Relaxed structures: Nb3Au on amorphous ZrO2

The learned potential PET-MAD made the oxide and the electrode by melting and quenching. DFT then relaxed the atoms toward forces of 0.1 eV/Å.

A periodic stack of oxide and electrode (Au17Nb51O84Zr42), relaxed in r2SCAN:
194
Lattice="10.5 0 0 0 10.5 0 0 0 26.2405" pbc="T T T"
Zr 1.617 2.939 0.192
Zr 1.596 8.582 0.331
Zr 9.26 0.815 0.433
Zr 6.971 3.289 0.609
O 2.986 4.493 0.649
Zr 9.463 6.004 0.7
O 3.329 7.024 0.949
O 5.456 10.027 1.112
O 2.89 1.615 1.17
O 0.633 7.024 1.22
O 5.988 7.505 1.341
O 0.479 4.394 1.444
O 8.184 4.732 1.637
O 0.27 1.744 1.677
O 5.546 4.759 1.653
O 5.609 2.144 1.799
O 2.602 9.53 1.787
O 8.288 9.955 1.885
O 8.121 2 1.984
Zr 2.077 5.721 2.019
O 8.704 7.227 2.192
Zr 4.283 8.383 2.286
Zr 6.649 0.459 2.68
Zr 6.966 6.245 2.732
Zr 1.889 0.817 2.788
Zr 9.679 3.033 3.096
Zr 5.018 3.502 3.301
O 3.173 4.678 3.421
O 2.572 7.338 3.44
Zr 9.073 8.757 3.535
O 5.15 7.059 3.646
O 0.311 9.898 3.624
O 5.179 9.694 3.685
O 3.484 2.147 3.767
O 9.858 4.799 3.981
O 0.967 2.27 4.092
O 6.659 4.617 4.053
O 2.754 10.282 4.282
O 5.955 1.739 4.402
O 7.564 7.463 4.389
O 7.609 10.025 4.399
O 8.924 2.04 4.732
O 10.384 7.535 4.731
Zr 3.697 6.393 5.015
Zr 1.543 8.79 5.118
Zr 4.198 0.774 5.233
Zr 2.43 3.507 5.211
Zr 6.031 8.526 5.212
O 4.476 4.338 5.465
O 1.922 5.599 5.576
Zr 10.338 5.629 5.719
O 3.458 8.264 5.725
Zr 7.399 1.139 6.042
Zr 0.03 1.5 5.995
Zr 6.406 4.894 6.123
O 5.518 6.755 6.134
O 0.578 3.571 6.159
O 5.735 10.321 6.283
O 3.157 2.03 6.359
O 1.324 10.445 6.386
O 9.087 0.088 6.531
O 7.108 3.065 6.633
O 8.428 5.495 6.678
Au 0.569 7.733 7.779
Au 1.391 4.201 8.349
Nb 8.583 6.894 8.332
Nb 8.118 3.991 8.383
Nb 1.434 0.002 8.49
Nb 9.366 9.936 8.505
Au 10.169 2.132 8.772
Au 5.763 6.446 8.782
Au 3.401 2.307 9.096
Au 7.469 1.386 9.229
Nb 7.1 8.917 9.592
Nb 3.217 5.623 9.713
Nb 5.859 3.85 9.805
Nb 10.465 5.821 9.949
Nb 1.552 8.222 10.218
Au 4.388 8.492 10.152
Nb 7.642 6.029 10.783
Nb 2.704 0.22 10.934
Nb 5.467 0.739 10.913
Nb 8.852 3.366 10.956
Nb 0.023 0.492 11.129
Nb 1.108 3.237 11.13
Nb 9.233 8.245 11.206
Nb 3.733 3.31 11.553
Nb 8.06 0.324 11.808
Nb 5.045 6.161 11.774
Nb 2.433 5.968 12.191
Nb 6.473 3.127 12.32
Au 10.201 5.466 12.652
Nb 6.485 9.075 12.695
Nb 1.066 8.627 12.773
Nb 3.785 9.064 12.816
Nb 1.765 1.212 13.3
Nb 9.48 2.684 13.447
Nb 7.644 5.28 13.449
Nb 4.569 1.375 13.567
Au 8.769 7.917 13.944
Nb 1.758 4.035 14.006
Nb 4.463 4.484 14.325
Au 7.172 0.942 14.356
Nb 5.773 7.062 14.389
Nb 9.968 10.382 14.406
Nb 3.177 7.087 14.799
Nb 0.611 6.797 15.113
Nb 6.76 3.608 15.319
Nb 2.159 9.86 15.299
Nb 4.831 9.726 15.59
Nb 9.829 4.408 15.721
Nb 0.985 2.174 15.888
Nb 3.695 2.445 15.879
Nb 7.379 9.259 16.044
Nb 8.043 6.417 16.2
Nb 8.794 1.787 16.398
Au 2.267 5.101 16.613
Nb 10.078 8.802 16.756
Nb 6.141 1.751 17.247
Au 5.264 7.373 17.16
Nb 2.388 8.028 17.445
Au 3.393 0.261 17.75
Nb 4.938 4.755 17.675
Nb 7.707 4.42 17.873
Nb 10.443 6.413 18.032
Au 0.719 0.436 18.051
Au 10.336 3.24 18.226
Au 2.631 2.957 18.308
Nb 5.932 9.862 18.489
Au 8.55 10.443 18.455
Nb 7.755 7.697 18.616
O 6.08 1.362 19.434
O 2.724 7.623 19.631
O 4.367 5.165 19.71
O 0.805 5.381 19.786
Zr 7.928 2.398 19.857
O 9.473 7.066 19.854
O 8.013 4.588 20.001
O 6.772 7.044 20.428
O 4.986 9.644 20.372
O 9.891 2.856 20.647
Zr 2.563 5.774 20.613
Zr 1.273 1.803 20.685
Zr 6.141 5.113 20.652
O 3.177 0.896 20.836
O 0.937 10.048 20.78
Zr 2.92 9.267 20.868
Zr 9.706 5.114 20.965
O 2.378 3.487 21.08
Zr 5.128 1.302 21.238
Zr 10.128 8.559 21.218
O 6.425 3.071 21.365
O 8.278 9.206 21.542
Zr 6.234 8.557 21.626
O 1.238 7.368 21.824
O 4.288 8.022 22.192
O 6.349 0.157 22.364
O 9.361 6.657 22.535
O 0.211 4.447 22.574
O 2.638 5.491 22.665
O 6.169 5.559 22.684
O 1.152 1.867 22.819
O 4.468 2.527 22.781
O 2.605 9.815 22.881
O 8.849 1.576 23.132
Zr 2.674 3.45 23.212
O 10.209 9.577 23.29
Zr 8.198 10.258 23.348
O 8.108 4.168 23.413
Zr 0.855 6.192 23.545
Zr 5.999 3.657 23.637
O 7.066 8.235 23.637
Zr 9.775 3.127 23.96
Zr 7.87 6.24 23.982
Zr 1.209 0.222 24.081
Zr 3.725 8.537 24.073
O 4.234 4.472 24.445
O 1.286 4.067 24.718
O 1.966 7.494 24.763
O 5.114 9.899 24.789
O 2.897 1.998 24.905
O 9.777 5.653 24.936
O 5.039 7.31 25.123
O 0.259 1.669 25.306
O 5.81 2.285 25.357
O 6.593 4.865 25.414
O 2.699 9.927 25.401
O 7.908 10.272 25.411
O 8.611 2.7 25.798
O 8.019 7.189 25.828
Zr 6.545 8.681 25.87
Zr 4.339 0.964 25.954
Zr 4.636 5.557 26.086
O 0.109 9.779 26.198

A periodic stack of oxide and electrode (Au17Nb51O84Zr42), relaxed in r2SCAN:
194
Lattice="10.5 0 0 0 10.5 0 0 0 26.1496" pbc="T T T"
Zr 6.453 8.14 0.011
Zr 3.713 10.286 0.144
Zr 7.721 1.478 0.152
Zr 3.394 3.186 0.426
O 6.979 10.116 0.68
O 7.255 3.489 0.811
O 9.976 4.636 1.047
O 4.683 8.701 1.041
O 9.567 2.071 1.074
O 1.61 2.52 1.111
O 5.786 6.379 1.097
Zr 9.462 6.575 1.134
O 2.015 10.234 1.395
O 4.416 1.323 1.453
O 2.228 7.304 1.55
O 7.901 7.966 1.636
O 3.704 4.67 1.827
O 10.144 10.155 1.947
Zr 4.073 6.947 2.141
O 7.459 1.375 2.405
Zr 8.14 9.765 2.433
Zr 8.504 3.479 2.502
Zr 0.833 1.486 2.614
O 8.36 5.554 2.761
O 10.309 7.372 2.821
Zr 1.419 8.627 2.848
Zr 5.441 0.972 3.25
O 10.095 2.695 3.608
O 3.379 8.35 3.564
O 6.439 9.659 3.556
O 2.392 2.447 3.735
O 5.288 2.902 3.793
Zr 3.586 4.191 3.802
O 4.696 6.003 3.993
O 1.209 0.012 4.078
O 2.034 5.278 4.32
Zr 8.855 6.826 4.253
O 8.978 9.017 4.388
O 7.8 3.369 4.461
O 3.916 0.29 4.626
O 7.1 7.43 5.027
O 1.21 8.145 5.062
O 6.333 0.983 5.298
O 9.882 5.671 5.434
Zr 3.289 8.953 5.509
Zr 7.195 9.665 5.525
O 8.908 0.619 5.57
Zr 2.698 1.604 5.578
Zr 9.345 2.586 5.623
Zr 6.14 2.956 5.761
Zr 5.448 6.627 5.808
Zr 0.089 9.968 5.789
O 3.836 3.352 5.867
Zr 1.302 6.052 5.932
O 0.706 1.74 6.098
O 5.264 8.816 6.25
O 6.158 4.91 6.271
O 3.36 6.926 6.343
O 2.146 10.252 6.582
O 7.882 2.783 6.989
O 1.417 4.246 7.118
Nb 3.365 4.043 7.899
Au 8.116 8.502 7.888
Au 0.31 7.768 7.966
Nb 0.715 2.429 8.176
Au 4.641 1.39 8.285
Nb 5.181 8.956 8.439
Nb 3.29 7.02 8.502
Au 6.353 4.309 8.615
Au 8.838 5.823 8.634
Nb 2.502 9.857 8.644
Nb 8.858 2.941 8.787
Au 10.12 10.367 8.775
Au 7.159 0.457 8.903
Nb 1.069 5.186 9.092
Nb 6.412 6.932 9.667
Nb 2.718 2.585 9.9
Au 4.439 4.939 10.396
Nb 1.21 8.094 10.5
Nb 6.019 2.445 10.638
Au 8.814 8.294 10.559
Nb 8.914 0.975 10.999
Nb 7.96 4.629 10.999
Nb 1.28 0.569 11.051
Nb 4.346 7.698 11.163
Nb 3.87 10.496 11.176
Nb 0.138 3.464 11.281
Nb 6.548 9.721 11.421
Nb 2.134 5.541 11.559
Nb 10.098 6.45 12.23
Nb 3.176 2.91 12.459
Nb 5.922 4.466 12.826
Nb 7.385 7.245 12.801
Au 8.099 2.585 12.931
Nb 2.226 8.374 12.922
Nb 10.106 9.211 12.943
Nb 5.533 1.407 13.141
Nb 0.209 1.399 13.311
Nb 5.104 8.801 13.637
Au 3.664 6.043 13.819
Nb 2.837 0.376 14.017
Nb 7.822 10.363 13.99
Au 1.055 4.028 14.08
Nb 8.758 4.956 14.058
Nb 0.809 6.63 14.728
Nb 4.262 3.338 14.931
Nb 6.211 5.986 15.15
Nb 8.953 7.579 15.23
Nb 6.863 2.968 15.422
Nb 9.482 2.305 15.526
Nb 0.49 9.781 15.54
Nb 5.105 0.321 15.593
Nb 3.164 8.341 15.564
Nb 1.874 2.022 15.839
Nb 6.664 8.382 16.08
Nb 3.051 5.127 16.384
Nb 7.778 0.264 16.748
Nb 8.766 5.47 17.238
Nb 0.591 4.034 17.335
Nb 1.423 7.134 17.277
Au 5.947 4.62 17.568
Au 4.603 7.037 17.588
Au 5.383 1.869 17.703
Au 9.395 8.685 17.682
Nb 2.654 10.378 17.72
Nb 0.061 0.859 17.975
Nb 8.391 2.712 17.95
Au 5.314 9.586 18.293
Nb 2.606 2.505 18.495
O 8.719 6.066 19.151
O 1.837 6.896 19.242
O 1.336 4.023 19.434
O 4.35 3.503 19.624
O 2.341 9.719 19.739
Zr 7.354 0.248 19.888
O 8.113 2.323 19.935
O 10.2 0.402 19.998
Zr 0.218 5.778 19.976
O 7.711 8.814 20.041
Zr 3.467 7.803 20.15
Zr 0.054 2.506 20.423
O 5.678 1.288 20.549
Zr 6.299 3.344 20.539
O 2.296 2.086 20.698
Zr 3.73 0.504 20.791
Zr 7.983 7.049 20.84
O 10.032 7.601 20.798
O 4.165 6.105 20.991
Zr 3.101 4.23 21.093
O 9.683 4.276 21.141
O 6.981 5.19 21.239
Zr 0.534 9.357 21.158
O 2.009 8.012 21.615
O 1.515 5.412 21.658
O 4.303 9.154 21.774
O 7.465 0.011 22.101
O 6.363 7.64 22.131
O 4.917 3.913 22.16
O 10.319 1.853 22.408
O 7.331 2.661 22.41
O 2.011 10.392 22.38
O 4.244 1.285 22.724
Zr 5.463 5.969 22.816
O 8.738 6.432 22.798
Zr 8.64 4.287 22.943
O 2.5 3.506 22.974
O 9.887 9.488 22.952
Zr 6.036 9.45 23.065
Zr 8.779 0.97 23.364
Zr 2.769 8.482 23.442
Zr 2.166 1.589 23.473
O 3.478 6.529 23.533
Zr 5.502 2.578 23.69
Zr 1.686 5.415 23.713
O 6.789 4.617 23.866
O 0.976 7.32 23.923
O 10.312 4.666 24.147
Zr 9.37 7.822 24.092
O 7.469 8.735 24.373
O 6.637 1.125 24.514
O 4.635 9.328 24.565
O 8.789 2.731 24.666
O 5.712 6.731 24.735
O 0.802 1.456 24.958
O 3.506 1.578 25.14
O 2.1 9.602 25.063
O 9.071 0.205 25.285
O 4.961 3.754 25.333
O 2.032 4.248 25.453
O 8.175 6.401 25.686
Zr 0.101 3.305 25.789
Zr 6.495 5.093 25.866
O 10.154 8.197 26.024
Zr 0.37 10.139 26.065

A periodic stack of oxide and electrode (Au17Nb51O84Zr42), relaxed in r2SCAN:
194
Lattice="10.5 0 0 0 10.5 0 0 0 26.2961" pbc="T T T"
Zr 8.54 2.354 0.016
O 4.677 3.244 0.138
O 1.309 0.994 0.38
O 4.707 6.551 0.556
O 9.128 0.547 0.735
Zr 2.802 2.457 0.721
O 7.181 4.554 0.74
O 6.654 1.685 0.777
O 2.457 7.545 0.972
O 8.522 6.783 1.063
O 7.14 9.1 1.126
O 2.835 4.357 1.606
O 9.948 8.976 1.702
Zr 9.179 4.933 1.824
O 0.639 5.699 1.807
O 4.089 1.433 1.942
Zr 5.88 3.566 1.946
O 9.078 2.758 1.977
O 4.487 8.939 2.03
Zr 5.866 0.101 2.088
Zr 0.118 0.59 2.079
Zr 0.992 7.749 2.436
O 1.635 2.239 2.646
O 6.451 6.921 2.691
Zr 4.381 6.981 2.668
Zr 8.037 8.134 2.785
O 1.609 9.815 2.833
O 4.98 4.912 3.081
Zr 1.572 4.377 3.261
O 6.512 2.236 3.366
O 7.682 4.559 3.353
O 7.326 9.938 3.503
Zr 2.999 0.785 3.648
O 2.425 6.73 3.581
O 9.817 7.223 3.607
O 10.175 4.157 3.678
O 9.907 1.028 3.902
O 4.871 0.254 4.031
Zr 8.663 2.694 4.137
Zr 6.491 5.73 4.675
O 4.755 6.981 4.715
O 3.512 2.393 4.783
O 7.507 7.783 4.868
O 2.146 4.644 5.162
Zr 5.553 1.949 5.329
O 2.154 0.027 5.495
O 7.567 1.315 5.47
O 5.965 3.989 5.647
O 9.423 9.448 5.635
Zr 7.284 9.783 5.58
Zr 3.004 6.533 5.737
Zr 9.495 7.326 5.698
Zr 0.161 0.541 5.905
O 8.314 5.585 5.879
O 9.915 2.449 5.986
O 0.956 6.929 6.038
O 5.524 10.407 6.413
Nb 2.698 3.342 6.561
O 3.219 8.163 7.046
Zr 3.601 10.123 7.032
O 4.46 2.296 7.143
Nb 4.762 4.479 7.478
Nb 8.546 5.373 7.848
Nb 0.648 5.809 7.796
Nb 10.118 2.917 7.971
Au 6.106 6.936 8.103
Au 1.903 1.422 8.432
Au 8.731 8.036 8.471
Au 10.199 10.351 8.712
Au 7.021 3.42 8.941
Nb 3.148 7.234 8.915
Nb 4.514 2.3 9.262
Nb 2.166 4.27 9.425
Au 4.226 10.153 9.715
Nb 8.167 1.252 9.986
Nb 5.001 5.23 10.093
Nb 0.088 6.611 10.186
Nb 6.657 8.783 10.158
Nb 9.43 3.844 10.339
Au 7.701 6.142 10.802
Nb 1.703 8.959 10.814
Nb 0.877 1.521 10.942
Nb 9.166 9.454 11.203
Nb 3.527 3.365 11.742
Nb 2.552 6.286 11.674
Au 4.438 8.261 11.704
Nb 6.526 3.124 11.798
Nb 6.432 0.409 11.924
Nb 0.717 4.293 12.153
Nb 3.313 0.4 12.374
Nb 9.193 1.801 12.622
Nb 5.417 5.63 12.674
Nb 10.191 7.409 12.687
Nb 8.651 4.647 13.05
Nb 6.952 7.873 12.979
Nb 0.684 10.078 13.139
Nb 1.609 2.365 13.711
Nb 2.675 8.065 13.953
Nb 4.631 2.486 14.132
Nb 8.471 9.686 14.062
Nb 3.206 4.812 14.192
Nb 5.115 9.869 14.226
Nb 0.833 5.928 14.503
Nb 7.339 1.74 14.588
Nb 6.69 4.466 14.923
Au 8.637 6.833 14.978
Au 4.999 6.965 15.161
Nb 2.587 0.499 15.277
Au 10.248 0.946 15.333
Nb 9.674 3.752 15.505
Nb 0.367 8.525 15.783
Nb 6.78 8.906 16.103
Au 2.141 3.303 16.357
Nb 5.503 1.577 16.618
Nb 2.569 6.167 16.604
Nb 3.458 9.007 16.59
Au 4.873 4.367 16.97
Nb 8.366 0.427 17.241
Au 10.178 5.977 17.24
Au 7.247 6.134 17.246
Nb 7.693 3.21 17.315
Au 10.423 2.477 17.868
Au 3.148 1.09 18.003
Nb 8.848 8.471 18.108
Nb 0.688 10.168 18.083
Nb 4.996 7.349 18.237
Nb 1.526 7.683 18.313
Nb 5.53 9.903 18.386
O 7.736 10.084 19.198
O 7.61 3.549 19.411
Zr 7.127 1.508 19.897
Zr 5.473 4.571 19.925
O 3.527 4.861 19.932
O 5.825 6.684 19.924
O 0.921 0.002 20.112
O 1.997 7.224 20.233
O 8.564 7.953 20.231
O 5.32 2.576 20.271
O 5.643 0.028 20.504
O 0.857 3.23 20.559
Zr 6.542 8.535 20.647
Zr 9.272 3.658 20.66
O 10.182 5.499 20.68
Zr 1.775 5.13 20.786
O 9.116 1.481 20.871
Zr 9.667 9.74 20.884
Zr 3.163 8.701 21.095
Zr 1.461 1.528 21.484
O 7.77 4.939 21.524
O 3.028 0.113 21.777
O 3.196 2.638 21.835
Zr 4.81 1.381 21.921
Zr 8.933 6.65 21.865
O 4.953 8.426 22.028
O 6.998 2.109 22.059
O 5.223 4.983 22.082
O 10.412 8.215 22.115
O 7.884 9.918 22.129
O 7.065 7.404 22.492
O 0.072 0.367 22.657
O 1.709 4.809 22.771
O 2.783 7.445 22.764
O 9.245 3.402 22.875
Zr 6.831 3.983 23.121
Zr 8.671 1.288 23.161
Zr 4.807 6.601 23.207
O 1.348 2.329 23.455
O 5.452 0.281 23.587
O 5.045 2.868 23.584
O 9.855 6.106 23.565
Zr 3.094 3.499 23.742
Zr 6.712 9.132 23.727
Zr 0.995 7.761 23.871
Zr 0.102 4.329 24.301
O 6.472 5.5 24.438
O 3.714 5.421 24.507
O 7.333 2.567 24.625
Zr 1.231 0.596 24.698
O 7.882 10.47 24.73
O 5.21 7.958 24.769
O 9.887 1.74 24.858
O 10.485 9.241 24.919
O 2.47 9.262 24.87
O 3.226 1.627 25.031
O 7.768 7.873 25.048
O 1.15 6.299 25.204
Zr 5.455 1.606 25.282
O 1.864 3.829 25.513
O 9.589 4.206 26.069
Zr 6.744 6.466 26.205
Zr 3.931 8.738 26.194
Zr 8.842 9.19 26.166
Zr 2.703 5.634 26.288
O 5.015 10.375 26.29

A periodic stack of oxide and electrode (Au17Nb51O84Zr42), relaxed in r2SCAN:
194
Lattice="10.5 0 0 0 10.5 0 0 0 26.2741" pbc="T T T"
O 4.902 2.354 0.019
Zr 7.42 5.45 0.222
Zr 9.281 8.76 0.267
O 2.947 0.206 0.449
Zr 4.117 7.268 0.365
O 5.303 8.955 0.535
Zr 10.313 3.761 0.576
O 8.95 2.085 0.689
O 1.528 2.507 0.787
Zr 6.869 2.101 1.012
O 2.319 8.041 0.964
O 1.265 4.992 1.145
O 5.666 6.163 1.111
O 7.807 7.55 1.088
O 0.424 10.244 1.133
O 6.735 4.026 1.654
O 10.28 7.667 1.677
O 5.709 0.701 1.848
O 8.363 9.986 1.831
O 3.67 3.752 1.869
O 8.913 5.168 1.859
Zr 2.347 9.73 2.132
Zr 6.454 9.294 2.239
Zr 1.414 6.542 2.342
Zr 9.806 0.995 2.41
O 3.627 6.636 2.478
O 10.306 3.062 2.655
Zr 5.021 4.97 2.67
Zr 2.006 3.062 2.985
Zr 8.75 7.055 3.043
O 7.909 1.872 3.064
O 1.629 0.893 3.214
O 4.207 9.41 3.182
Zr 8.213 3.929 3.389
O 6.706 7.75 3.562
O 1.772 8.355 3.727
O 2.063 4.894 3.817
O 0.068 6.416 3.859
O 6.174 3.825 3.982
O 6.65 10.239 4.226
O 3.784 2.384 4.313
O 9.856 0.688 4.399
Zr 3.699 7.469 4.413
O 8.13 5.629 4.456
Zr 4.706 0.568 4.571
O 4.634 5.623 4.596
O 9.024 8.262 4.723
O 1.224 2.846 5
Zr 8.029 1.286 5.141
O 8.61 3.256 5.343
Zr 1.27 0.834 5.419
Zr 0.415 7.76 5.436
O 3.053 10.201 5.5
Zr 4.955 3.741 5.629
Zr 7.056 8.487 5.564
O 6.054 1.831 5.719
O 2.311 6.793 5.75
O 4.979 8.154 5.801
Zr 1.58 4.666 5.865
O 0.359 9.694 6.266
O 10.377 5.837 6.413
Zr 8.34 4.983 6.548
O 7.98 10.151 6.463
O 3.42 4.67 6.751
O 6.316 4.443 6.945
O 7.569 6.931 6.859
Nb 4.213 9.46 7.165
Nb 6.169 0.524 7.413
Au 3.434 1.677 7.61
Nb 9.562 10.388 7.805
Au 0.592 2.356 8.008
Nb 3.158 6.322 8.004
Au 1.605 8.77 8.276
Nb 0.401 6.068 8.489
Au 8.211 2.342 8.585
Nb 7.47 6.95 8.883
Nb 6.15 4.447 8.965
Au 5.652 8.939 9.383
Nb 8.918 4.819 9.753
Nb 5.311 1.69 9.852
Nb 2.194 4.852 10.036
Nb 9.653 8.281 9.982
Nb 7.863 10.416 9.969
Nb 2.621 2.099 10.125
Nb 0.616 0.049 10.261
Nb 3.417 10.095 10.527
Nb 4.691 6.702 10.612
Nb 10.328 2.562 10.694
Nb 1.853 7.633 10.705
Nb 7.224 2.542 11.39
Nb 4.534 4.226 11.579
Nb 7.295 5.257 11.715
Nb 7.765 7.958 11.873
Nb 0.087 5.76 11.977
Nb 5.982 9.995 12.149
Nb 9.023 0.18 12.302
Au 1.92 3.361 12.551
Nb 1.488 0.631 12.708
Nb 4.39 1.748 12.712
Nb 2.816 6.069 12.908
Au 3.387 8.719 12.879
Nb 9.252 3.259 13.049
Nb 0.019 8.601 13.148
Nb 5.736 7.091 13.45
Au 7.115 1.449 13.95
Nb 6.226 4.298 14.052
Nb 8.89 6.269 14.138
Nb 7.834 9.069 14.564
Nb 0.696 4.219 14.805
Nb 3.563 4.332 14.826
Nb 4.93 10.011 14.87
Nb 9.944 0.577 15.049
Nb 1.343 6.778 14.971
Nb 2.331 1.585 15.109
Nb 2.059 9.429 15.191
Nb 8.439 3.615 15.474
Nb 4.888 2.111 15.596
Nb 4.286 7.193 15.648
Nb 7.04 6.345 16.208
Nb 10.019 8.455 16.313
Au 7.517 1.295 16.647
Au 9.79 5.69 16.892
Au 6.509 8.982 17.047
Au 0.064 2.789 17.066
Au 2.061 5.092 17.21
Au 4.867 4.837 17.302
Nb 3.895 10.219 17.434
Nb 1.146 0.249 17.529
Au 2.098 7.883 17.514
Nb 7.369 4.029 17.742
Nb 2.884 2.497 17.767
Nb 8.839 10.207 18.185
Au 5.492 2.066 18.34
Au 8.505 7.52 18.595
O 0.035 0.239 19.201
O 4.427 9.588 19.424
O 2.751 2.74 19.817
O 7.561 4.24 19.779
O 1.873 7.683 19.801
Zr 2.277 4.697 20.13
O 5.833 7.441 20.131
O 8.046 0.312 20.185
O 3.874 5.836 20.211
Zr 3.696 0.904 20.382
O 0.377 5.439 20.373
Zr 5.938 5.439 20.5
Zr 0.053 7.603 20.507
Zr 3.757 7.924 20.578
Zr 6.53 9.381 20.563
Zr 7.019 2.246 20.807
O 9.116 2.657 20.865
O 5.6 0.738 21.118
Zr 10.057 0.826 21.114
Zr 9.145 4.707 21.157
O 2.825 9.913 21.416
O 5.586 3.615 21.454
O 10.382 9.311 21.573
O 1.157 1.761 21.854
O 7.491 5.472 22.047
O 2.473 4.409 22.149
O 7.601 8.645 22.13
O 5.013 8.699 22.114
O 9.829 6.926 22.367
O 2.636 7.343 22.472
O 5.172 5.989 22.575
O 9.022 0.569 22.901
O 10.019 4.241 22.916
O 7.349 2.527 22.953
Zr 1.282 3.143 23.249
Zr 3.148 9.242 23.299
Zr 9.315 9.075 23.398
Zr 6.278 4.209 23.486
Zr 6.297 7.671 23.47
Zr 3.424 5.788 23.649
Zr 10.368 5.983 24.102
O 4.483 10.467 24.104
O 4.409 3.978 24.156
O 1.535 9.971 24.205
O 1.545 4.989 24.459
O 4.286 7.689 24.526
Zr 8.418 1.715 24.569
O 2.427 2.193 24.651
O 6.687 5.983 24.675
O 7.751 8.504 24.668
O 10.392 2.482 24.899
O 10.287 7.855 24.904
O 9.577 10.42 25.223
O 7.304 3.516 25.388
Zr 1.099 0.773 25.623
O 6.932 0.805 25.634
O 9.368 5.218 25.631
O 3.515 5.565 25.809
Zr 4.87 0.319 25.943
Zr 3.313 3.504 26.022
